Relaxed surfaces of Sr4ZrIr2O9 (P321)

Miller indices refer to the conventional cell with roughly a = 9.7 Å, c = 8.3 Å. A slab's termination, or an adsorbate's site, needn't be the most stable one. Unless it was free, the lattice is the bulk crystal's, which may come from another functional.

A (11-20) slab (18 Ir, 81 O, 36 Sr and 9 Zr atoms), relaxed in r2SCAN with the first 48 atoms held:
144
Lattice="8.3048 0 0 0 16.7433 0 0 0 28.6409" pbc="T T F"
Sr 0 3.096 12.533
Sr 0 13.647 12.533
Sr 4.152 8.372 12.628
O 0.541 5.724 12.731
O 7.764 11.02 12.731
O 4.152 0 12.816
Sr 4.152 2.72 12.751
O 3.38 5.798 12.767
O 4.925 10.945 12.767
Sr 4.152 14.024 12.751
Sr 0 8.372 13.063
O 6.112 4.328 13.399
O 2.192 12.415 13.399
O 6.891 1.362 13.499
O 1.414 15.381 13.499
O 1.414 1.393 13.553
O 6.891 15.35 13.553
O 6.112 7.006 13.697
O 2.192 9.737 13.697
Zr 0 0 14.321
Ir 2.748 0 14.321
Ir 5.557 0 14.321
Zr 1.982 5.581 14.321
Ir 4.707 5.581 14.321
Ir 7.517 5.581 14.321
Ir 0.788 11.162 14.321
Ir 3.598 11.162 14.321
Zr 6.322 11.162 14.321
O 3.38 4.126 14.91
O 4.925 12.617 14.91
O 0.541 4.133 14.993
O 7.764 12.611 14.993
O 4.152 1.303 15.073
O 4.152 15.44 15.073
O 0.541 6.887 15.24
O 7.764 9.856 15.24
O 3.38 6.819 15.286
O 4.925 9.925 15.286
Sr 6.219 2.796 15.591
Sr 2.086 13.947 15.591
O 6.891 0.031 15.912
O 6.112 5.409 15.867
O 2.192 11.334 15.867
O 1.414 16.713 15.912
Sr 2.086 2.498 16.108
Sr 6.219 8.073 16.098
Sr 2.086 8.67 16.098
Sr 6.219 14.246 16.108
O 4.911 2.462 7.921
O 7.771 2.587 7.946
Sr 0.086 5.129 7.906
O 4.152 8.372 7.929
Sr 8.218 11.614 7.906
O 0.533 14.156 7.946
O 3.394 14.281 7.921
Sr 4.134 5.79 8.186
Sr 4.171 10.953 8.186
Sr 0 0 8.331
Sr 4.152 0 8.304
O 1.432 6.967 8.64
O 6.873 9.776 8.64
O 2.197 4.072 8.661
O 6.867 6.89 8.675
O 1.438 9.854 8.675
O 6.108 12.671 8.661
O 2.151 1.31 8.942
O 6.154 15.434 8.942
Zr 6.291 2.749 9.42
Zr 0 8.372 9.36
Ir 2.738 8.393 9.416
Ir 5.567 8.35 9.416
Zr 2.013 13.994 9.42
Ir 0.789 2.761 9.525
Ir 3.586 2.771 9.482
Ir 4.718 13.973 9.482
Ir 7.515 13.983 9.525
O 4.924 4.252 10.019
O 3.38 12.491 10.019
O 7.765 4.236 10.149
O 0.54 12.508 10.149
O 4.137 7.076 10.227
O 4.168 9.667 10.227
O 7.747 1.447 10.394
O 4.908 1.478 10.399
O 0.558 15.297 10.394
O 3.397 15.265 10.399
Sr 2.044 5.59 10.803
Sr 6.261 11.153 10.803
O 1.375 8.364 11.001
O 6.93 8.379 11.001
O 2.205 2.977 11.082
O 6.1 13.766 11.082
Sr 2.062 0.301 11.314
Sr 6.248 5.874 11.253
Sr 2.057 10.869 11.253
Sr 6.243 16.442 11.314
Sr 8.288 5.259 17.367
Sr 0.017 11.484 17.367
Sr 4.152 0 17.511
Sr 4.152 5.605 17.51
Sr 4.153 11.138 17.51
O 4.948 2.617 17.62
O 7.709 2.679 17.586
O 4.152 8.372 17.617
O 0.596 14.064 17.586
O 3.357 14.127 17.62
Sr 0 0 17.865
O 2.19 4.075 18.262
O 6.114 12.668 18.262
O 1.419 6.962 18.375
O 6.88 6.973 18.415
O 1.425 9.77 18.415
O 6.886 9.781 18.375
O 2.159 1.381 18.485
O 6.146 15.362 18.485
Ir 2.754 8.338 19.141
Ir 5.55 8.405 19.141
Ir 0.758 2.813 19.169
Ir 3.587 2.771 19.161
Zr 6.316 2.767 19.219
Zr 0 8.372 19.211
Ir 7.547 13.93 19.169
Zr 1.989 13.976 19.219
Ir 4.718 13.972 19.161
O 4.892 4.23 19.795
O 7.779 4.305 19.821
O 4.139 7.002 19.825
O 4.166 9.741 19.825
O 0.526 12.438 19.821
O 3.412 12.513 19.795
O 4.886 1.393 20.011
O 7.755 1.417 20.031
O 0.55 15.326 20.031
O 3.419 15.35 20.011
Sr 2.155 5.479 20.32
Sr 6.15 11.264 20.32
Sr 6.217 5.989 20.64
Sr 2.087 10.754 20.64
Sr 2.078 0.474 20.71
O 2.169 2.961 20.659
O 1.412 8.28 20.73
O 6.893 8.463 20.73
O 6.136 13.783 20.659
Sr 6.227 16.269 20.71

A (10-10) slab (12 Ir, 54 O, 24 Sr and 6 Zr atoms), relaxed in r2SCAN:
96
Lattice="8.3048 0 0 0 9.6668 0 0 0 32.2623" pbc="T T F"
O 0.502 8.933 7.896
O 6.06 0.807 8.108
O 3.32 8.592 8.088
Sr 8.174 6.884 8.835
O 6.1 8.078 9.232
Zr 1.943 9.606 9.169
Ir 7.477 0.005 9.274
Ir 4.68 9.601 9.305
O 3.392 1.519 9.393
O 0.429 1.646 9.402
Sr 6.193 2.79 9.447
Sr 2.054 3.326 9.362
Sr 4.035 6.731 9.458
O 6.967 5.438 10.349
O 1.488 5.604 10.325
O 4.215 4.152 10.454
O 0.547 8.694 10.573
O 6.078 0.713 10.728
O 3.32 8.864 10.684
Sr 6.267 7.936 11.733
O 1.499 3.26 11.823
Zr 0.063 4.841 11.811
Ir 5.622 4.837 11.815
Ir 2.813 4.876 11.815
Sr 4.07 1.472 11.946
O 6.979 3.276 11.92
O 4.222 6.364 11.898
Sr 0.001 1.246 11.958
Sr 2.03 7.957 12.356
O 4.19 4.149 13.144
O 1.478 5.61 13.234
O 6.964 5.675 13.168
O 2.148 0.65 13.407
O 7.756 8.763 13.528
O 4.909 8.713 13.588
Sr 2.131 3.084 14.396
O 4.887 1.591 14.562
O 7.738 1.617 14.633
Sr 4.137 6.433 14.644
Sr 6.229 3.588 14.651
Ir 0.76 0.033 14.824
Ir 3.571 0.032 14.815
Zr 6.299 0.041 14.805
Sr 0.008 6.636 15.003
O 2.164 8.151 15.005
O 0.583 4.207 15.998
O 3.4 4.321 15.988
O 2.174 0.971 16.063
O 6.13 5.804 16.199
O 7.721 9.04 16.264
O 4.904 9.155 16.274
Sr 8.296 1.803 17.26
O 6.141 3.317 17.257
Ir 4.734 4.865 17.447
Ir 7.545 4.866 17.438
Zr 2.005 4.875 17.457
Sr 4.167 1.599 17.618
O 0.567 6.45 17.629
Sr 2.076 8.421 17.611
O 3.418 6.424 17.7
Sr 6.174 7.917 17.867
O 0.549 3.93 18.734
O 3.396 3.879 18.674
O 6.157 5.484 18.856
O 6.827 0.777 19.029
O 1.341 0.841 19.094
O 4.115 8.982 19.118
Sr 6.275 3.123 19.906
Sr 8.304 6.08 20.304
Sr 4.234 6.306 20.316
O 1.325 8.109 20.342
Ir 2.683 0.004 20.447
Ir 5.491 0.043 20.447
O 4.083 1.53 20.364
O 6.806 8.093 20.439
Zr 8.242 0.007 20.452
Sr 2.038 3.103 20.529
O 2.227 5.546 21.535
O 4.985 4.031 21.579
O 7.758 3.861 21.689
O 4.09 8.986 21.809
O 1.338 0.604 21.914
O 6.816 0.771 21.938
Sr 4.27 1.898 22.804
Sr 2.112 7.623 22.815
O 4.913 6.353 22.869
O 7.876 6.479 22.86
Sr 6.251 8.159 22.9
O 2.205 3.244 23.03
Ir 0.828 4.838 22.989
Ir 3.625 4.768 22.957
Zr 6.362 4.773 23.094
Sr 0.131 2.05 23.428
O 4.985 3.759 24.174
O 2.245 5.641 24.154
O 7.803 4.1 24.366

A (21-30) slab (24 Ir, 108 O, 48 Sr and 12 Zr atoms), relaxed in r2SCAN with the first 94 atoms held:
192
Lattice="8.3048 0 0 0 25.5759 0 0 0 30.0763" pbc="T T F"
O 4.152 1.542 12.03
Sr 2.086 15.763 12.119
Sr 0 24.024 12.337
O 6.891 3.009 12.443
O 1.414 3.049 12.489
Zr 1.982 7.307 12.453
Ir 4.707 7.307 12.453
Ir 7.517 7.307 12.453
O 7.764 11.679 12.547
Sr 4.152 24.435 12.479
O 4.925 11.755 12.58
Sr 6.219 16.153 12.569
O 2.192 13.249 12.884
O 1.414 0.334 12.958
O 6.891 0.314 13.016
O 7.764 21.482 13.027
O 0.541 8.763 13.108
O 4.925 21.415 13.077
O 3.38 8.705 13.167
O 3.38 5.99 13.306
O 0.541 6.012 13.386
Sr 4.152 18.862 13.427
O 2.192 22.978 13.42
Zr 0 1.827 13.507
Ir 2.748 1.827 13.507
Ir 5.557 1.827 13.507
Sr 2.086 10.676 13.614
Sr 6.219 10.091 13.727
Sr 0 18.944 13.854
O 4.152 3.249 14
O 6.112 7.431 14.004
O 0.541 16.281 14.028
O 3.38 16.361 14.049
Sr 6.219 4.812 14.226
O 2.192 20.405 14.219
Sr 0 13.664 14.331
O 4.152 0.689 14.492
Sr 4.152 13.335 14.616
Ir 0.788 21.922 14.562
Ir 3.598 21.922 14.562
Zr 6.322 21.922 14.562
O 6.112 17.723 14.735
Sr 2.086 4.617 14.79
O 6.112 15.037 14.948
O 4.925 23.462 14.866
O 7.764 23.471 14.948
O 1.414 2.097 15.075
O 6.891 2.158 15.063
O 4.152 10.677 15.194
Sr 2.086 24.897 15.283
Sr 0 7.583 15.501
Sr 4.152 7.994 15.644
O 6.891 12.143 15.607
Zr 1.982 16.442 15.617
Ir 4.707 16.442 15.617
Ir 7.517 16.442 15.617
O 1.414 12.184 15.654
O 7.764 20.813 15.711
O 4.925 20.889 15.744
Sr 6.219 25.288 15.734
O 2.192 22.383 16.048
O 1.414 9.468 16.122
O 4.925 4.974 16.241
O 7.764 5.04 16.192
O 6.891 9.448 16.18
O 3.38 17.839 16.331
O 0.541 17.898 16.272
O 3.38 15.124 16.47
Sr 4.152 2.42 16.591
O 2.192 6.537 16.584
O 0.541 15.146 16.55
Zr 0 10.961 16.672
Ir 2.748 10.961 16.672
Ir 5.557 10.961 16.672
Sr 2.086 19.811 16.778
Sr 6.219 19.225 16.891
Sr 0 2.503 17.018
O 4.152 12.383 17.164
O 6.112 16.565 17.168
O 0.541 25.415 17.193
O 3.38 25.495 17.214
O 2.192 3.963 17.383
Sr 6.219 13.947 17.39
Sr 0 22.798 17.495
Ir 0.788 5.481 17.726
Ir 3.598 5.481 17.726
Zr 6.322 5.481 17.726
O 4.152 9.824 17.657
Sr 4.152 22.469 17.78
O 6.112 1.282 17.899
O 4.925 7.02 18.03
Sr 2.086 13.751 17.954
O 7.764 7.03 18.112
O 6.112 24.171 18.112
O 0.476 23.334 7.838
O 3.334 22.97 7.885
Sr 8.178 21.023 8.123
O 6.02 24.78 8.525
Sr 3.976 20.604 8.578
O 4.155 17.949 8.819
O 6.069 22.179 8.792
Zr 1.947 23.62 9.235
O 6.901 19.394 9.27
O 1.441 19.521 9.278
Ir 4.648 23.571 9.339
Ir 7.45 23.664 9.343
Sr 0.097 14.775 9.362
Sr 4.151 15.522 9.494
O 6.866 16.609 9.823
O 1.451 16.681 9.759
O 4.927 12.075 9.931
O 7.772 12.254 9.899
O 3.372 25.072 9.984
O 0.383 25.197 10.022
Zr 0.009 18.19 10.235
O 2.204 13.83 10.29
Ir 2.744 18.237 10.277
Ir 5.569 18.192 10.284
O 0.522 22.406 10.297
Sr 6.193 0.672 10.398
O 3.321 22.412 10.372
Sr 2.005 1.194 10.615
Sr 4.144 9.802 10.7
Sr 0.008 9.842 10.755
O 4.168 19.63 10.839
O 0.56 7.183 10.907
O 3.36 7.244 10.906
O 6.04 23.898 10.927
O 2.153 11.176 11.126
Sr 6.242 21.177 11.109
Sr 8.213 4.734 11.281
Zr 6.305 12.74 11.315
O 4.134 17.093 11.319
Ir 0.796 12.749 11.404
Ir 3.591 12.744 11.369
O 6.142 8.62 11.617
O 4.917 14.308 11.581
Sr 4.162 4.326 11.712
O 7.781 14.315 11.743
Sr 1.998 21.01 11.67
O 6.1 5.879 11.845
O 6.931 18.519 11.843
O 1.384 18.485 11.85
O 1.399 11.122 18.264
O 6.874 11.236 18.299
O 4.154 19.844 18.331
Sr 2.137 8.263 18.383
Sr 6.269 8.788 18.604
Sr 0.008 16.742 18.665
Zr 1.976 0.042 18.814
Ir 4.704 0.028 18.786
Ir 7.529 0 18.799
O 4.907 4.327 18.828
O 7.75 4.303 18.811
Sr 4.204 17.071 18.774
O 6.875 21.369 18.806
O 1.427 21.37 18.853
O 2.184 5.929 19.167
O 7.759 14.197 19.317
O 4.962 14.331 19.292
O 1.411 18.633 19.305
O 0.548 1.529 19.384
O 3.409 1.537 19.375
O 6.875 18.618 19.367
O 3.378 24.287 19.647
Sr 2.077 3.481 19.736
O 2.246 15.818 19.718
O 0.52 24.236 19.699
Sr 4.281 11.994 19.757
Ir 2.756 20.1 19.832
Ir 5.551 20.157 19.826
Sr 6.203 2.585 19.892
Zr 8.299 20.142 19.888
O 6.121 0.123 20.296
Sr 0.134 11.933 20.261
O 4.174 21.604 20.268
O 2.224 13.171 20.392
Sr 6.174 23.167 20.45
Ir 3.634 14.667 20.831
O 4.146 18.92 20.757
Zr 6.376 14.647 20.941
Ir 0.835 14.717 20.85
Sr 2.08 22.737 20.869
O 4.944 16.193 21.244
O 7.863 16.312 21.223
O 1.405 20.336 21.398
O 6.894 20.527 21.369
Sr 2.131 17.559 21.532
O 4.973 13.331 21.659
Sr 6.241 18.062 21.772
O 7.821 13.543 21.884
O 2.244 15.175 22.174

A (01-11) slab (12 Ir, 54 O, 24 Sr and 6 Zr atoms), relaxed in r2SCAN with the first 38 atoms held:
96
Lattice="9.6668 0 0 -4.8334 11.7921 0 0 0 26.9375" pbc="T T F"
Sr 1.788 3.65 11.31
O 6.424 4.35 11.379
O 3.868 10.42 11.533
Sr 3.563 0.421 11.576
Zr 0 0.49 11.653
O -0.672 2.534 11.656
Sr -3.141 8.773 12.078
O 1.505 8.773 12.078
O 4.162 3.221 12.499
Zr 4.833 5.264 12.502
Sr -1.27 5.333 12.58
O 3.868 7.127 12.623
O 1.59 1.404 12.776
Sr 6.621 2.104 12.845
O -0.752 7.848 12.995
Ir 0 9.763 13.075
O 0.822 11.669 13.063
O 6.388 6.402 13.342
O 8.748 0.578 13.596
Ir 0 2.441 13.62
O 0.922 4.32 13.734
Sr 3.056 10.017 13.755
Sr 1.57 6.842 13.993
O -1.591 10.724 14
Ir 4.833 7.183 14.437
O 5.457 9.184 14.431
O 8.12 3.553 14.496
O 4.244 5.215 14.519
Sr 3.047 3.148 14.747
O 5.602 1.89 15.048
O 0.769 9.713 15.003
Sr -3.575 11.698 15.026
Zr 0 11.698 15.026
Sr -1.786 8.455 15.304
O -0.589 6.388 15.532
O 0.624 2.419 15.621
Ir 0 4.42 15.615
O 3.287 8.05 15.556
O 4.35 6.451 7.277
Ir 4.284 8.227 7.487
O 5.44 9.825 7.811
O -1.201 11.302 7.776
Sr 3.305 4.252 7.961
Sr 1.284 0.399 8.161
Ir 4.195 1.148 8.348
O -1.652 4.855 8.447
O 5.272 2.968 8.549
O 3.274 9.373 8.681
O 1.186 4.292 8.877
Sr -1.802 9.13 8.899
O 0.49 7.766 8.996
Zr -0.097 5.784 9.18
Sr 6.078 5.964 9.256
Sr 7.636 2.645 9.404
O 8.923 0.481 9.602
O 3.286 2.234 9.736
Ir 4.748 10.213 9.698
O 5.472 8.371 10.038
O -1.684 6.909 10.312
Sr 1.672 10.812 10.303
Sr 2.968 7.506 10.431
Ir 4.84 3.223 10.528
O 3.928 5.145 10.481
O 5.784 1.407 10.635
O -3.306 11.195 10.64
Ir -0.042 7.806 11.058
O -0.723 9.765 11.096
O 0.684 5.867 11.152
O 3.232 0.89 16.045
Sr 6.464 4.757 16.008
O 5.727 7.265 16.307
Ir 4.838 9.171 16.404
O 1.612 5.156 16.531
O 3.876 10.994 16.455
Sr 8.098 1.659 16.732
Ir 4.809 1.853 16.974
O 4.154 3.743 16.986
O -3.19 10.305 17.005
O 0.672 11.655 17.05
Sr 1.902 9.517 17.237
Sr 3.472 6.367 17.404
O -0.792 4.405 17.525
Zr -0.047 6.397 17.53
O -1.304 7.895 17.803
O 6.238 2.851 17.883
Sr 1.671 2.964 17.955
O 1.49 7.348 18.237
O 0.22 1.096 18.394
O 4.119 9.041 18.354
Zr 5.12 10.925 18.442
Sr -1.348 11.397 18.49
O 3.965 2.021 18.777
Ir 4.945 4.096 18.816
Sr 6.336 7.96 18.979
O 5.138 5.709 19.536
O -3.194 10.341 19.708
